Relaxed surfaces of CaCu7O12 (Im-3)

Miller indices refer to the conventional cell with roughly a = 7.2 Å. A slab's termination, or an adsorbate's site, needn't be the most stable one. Unless it was free, the lattice is the bulk crystal's, which may come from another functional.

A (111) slab (6 Ca, 42 Cu and 72 O atoms, net moment 2.6 μB), relaxed in r2SCAN with the first 50 atoms held:
120
Lattice="10.2009 0 0 5.1004 8.8342 0 0 0 27.6405" pbc="T T F"
Ca 0 0 11.738
Cu 5.1 0 11.738
Cu 2.55 4.417 11.738
Cu 7.651 4.417 11.738
O 9.492 4.462 11.674
O 11.791 5.99 11.674
O 9.319 7.217 11.674
O 5.982 1.617 11.802
O 3.51 2.845 11.802
O 5.809 4.372 11.802
O 11.083 2.346 12.317
O 6.691 6.898 12.317
O 12.829 8.425 12.317
Cu 2.55 1.472 12.779
Cu 7.651 1.472 12.779
Cu 5.1 5.889 12.779
Cu 10.201 5.889 12.779
O 4.219 0.599 13.242
O 7.573 3.354 13.242
O 3.51 4.881 13.242
O 1.591 0.1 13.757
O 9.319 1.327 13.757
Ca 5.1 2.945 13.82
Cu 10.201 2.945 13.82
O 4.392 7.407 13.757
Cu 7.651 7.362 13.82
Cu 12.751 7.362 13.82
O 11.083 4.562 13.884
O 8.61 5.789 13.884
O 10.909 7.317 13.884
O 6.691 1.008 14.399
O 2.628 2.536 14.399
O 5.982 5.29 14.399
Cu 0 0 14.861
Cu 5.1 0 14.861
Cu 2.55 4.417 14.861
Cu 7.651 4.417 14.861
O 9.319 3.544 15.324
O 12.673 6.299 15.324
O 8.61 7.826 15.324
O 4.392 1.517 15.839
O 6.691 3.045 15.839
O 4.219 4.272 15.839
Cu 2.55 1.472 15.903
Cu 7.651 1.472 15.903
Cu 5.1 5.889 15.903
Ca 10.201 5.889 15.903
O 10.909 1.427 15.966
O 5.982 7.507 15.966
O 13.711 8.734 15.966
O 6.29 8.203 7.39
O 8.669 5.602 7.804
Cu 7.49 6.938 7.845
O 6.265 5.485 8.118
O 6.672 0.919 8.2
O 2.591 2.678 8.286
Cu 7.707 4.359 8.713
Cu 5.212 8.768 8.658
Cu 5.127 0.166 8.757
Cu 2.664 4.355 8.896
O 8.719 7.908 8.889
O 9.313 3.578 9.038
O 12.528 6.103 9.039
O 4.45 4.331 9.386
O 6.755 2.979 9.498
Cu 7.694 1.403 9.625
O 4.286 1.645 9.554
Cu 5.242 5.921 9.634
O 13.739 8.671 9.564
Cu 2.467 1.53 9.684
O 10.847 1.463 9.658
Ca 10.166 5.863 9.707
O 6.031 7.534 9.851
O 11.102 8.17 10.239
O 11.688 3.948 10.284
O 7.736 5.571 10.325
Cu 5.121 2.983 10.64
Cu 12.766 7.284 10.618
Cu 10.122 2.945 10.675
Cu 7.697 7.4 10.749
O 2.455 0.423 11.134
O 8.624 1.873 11.122
O 4.209 6.418 11.085
O 11.839 3.896 16.543
O 7.677 5.467 16.561
O 11.032 8.227 16.559
Cu 10.245 2.927 16.93
Cu 5.119 2.962 16.933
Cu 12.721 7.395 16.882
Cu 7.624 7.314 17.005
O 8.676 1.979 17.331
O 4.134 6.532 17.311
O 2.457 0.348 17.38
O 11.813 6.001 17.831
O 9.499 4.515 17.911
Cu 2.6 4.494 18.003
Ca 15.261 8.804 18.025
Cu 7.695 4.392 18.059
O 9.325 7.18 18.094
Cu 10.167 8.809 18.125
O 5.973 1.607 18.168
O 3.574 2.955 18.171
O 5.864 4.356 18.239
O 6.616 6.968 18.627
O 12.728 8.428 18.644
O 11.101 2.227 18.713
Cu 2.612 1.484 18.876
Cu 5.155 5.932 18.939
Cu 7.625 1.405 18.985
Cu 10.262 5.767 19.085
O 3.524 5.101 19.541
O 4.112 0.732 19.566
O 7.748 3.236 19.578
Cu 9.726 2.859 19.823
Cu 12.959 6.979 19.794
O 9.118 1.198 19.942
Ca 5.122 2.899 19.853
O 4.512 7.311 19.885
O 11.221 6.849 20.17
O 10.4 4.433 20.271
